Relaxed crystal structures

MgTiN2 (R-3m), relaxed in r2SCANh:
{"group": "R-3m", "cell": {"a": 3.003, "c": 14.907}, "sites": [["Mg", "3a", 0, 0, 0], ["Ti", "3b", 0, 0, 0.5], ["N", "6c", 0, 0, 0.2429]]}

TiMoN2 (P-6m2), relaxed in r2SCAN:
{"group": "P-6m2", "cell": {"a": 2.877, "c": 5.419}, "sites": [["Ti", "1a", 0, 0, 0], ["Mo", "1d", "1/3", "2/3", 0.5], ["N", "2i", "2/3", "1/3", 0.2531]]}

ZnTiN2 (R-3m), relaxed in r2SCAN:
{"group": "R-3m", "cell": {"a": 3.028, "c": 14.81}, "sites": [["Zn", "3a", 0, 0, 0], ["Ti", "3b", 0, 0, 0.5], ["N", "6c", 0, 0, 0.2423]]}

MgTiN2 (R32), relaxed in r2SCAN:
{"group": "R32", "cell": {"a": 6.027, "c": 14.947}, "sites": [["Mg", "3a", 0, 0, 0], ["Mg", "9d", 0.4959, 0, 0], ["Ti", "3b", 0, 0, 0.5], ["Ti", "9e", 0.5127, 0, 0.5], ["N", "6c", 0, 0, 0.243], ["N", "18f", 0.5049, -0.0007, 0.2433]]}
